Relaxed crystal structures

AlV3O6 (R-3), relaxed in r2SCAN:
{"group": "R-3", "cell": {"a": 8.488, "c": 9.489}, "sites": [["V", "18f", 0.0461, 0.2687, 0.196], ["Al", "3a", 0, 0, 0], ["Al", "3b", 0, 0, 0.5], ["O", "18f", 0.0288, 0.1871, 0.8801], ["O", "18f", 0.0266, 0.2069, 0.399]]}

AlCr3O6 (R-3), relaxed in r2SCAN:
{"group": "R-3", "cell": {"a": 8.257, "c": 9.789}, "sites": [["Cr", "18f", 0.0475, 0.2682, 0.2035], ["Al", "3a", 0, 0, 0], ["Al", "3b", 0, 0, 0.5], ["O", "18f", 0.027, 0.1895, 0.8808], ["O", "18f", 0.0249, 0.2033, 0.3965]]}

AlTi3O6 (R-3), relaxed in r2SCAN:
{"group": "R-3", "cell": {"a": 8.442, "c": 10.015}, "sites": [["Ti", "18f", 0.0464, 0.2713, 0.2077], ["Al", "3a", 0, 0, 0], ["Al", "3b", 0, 0, 0.5], ["O", "18f", 0.021, 0.1852, 0.883], ["O", "18f", 0.0248, 0.2001, 0.3981]]}
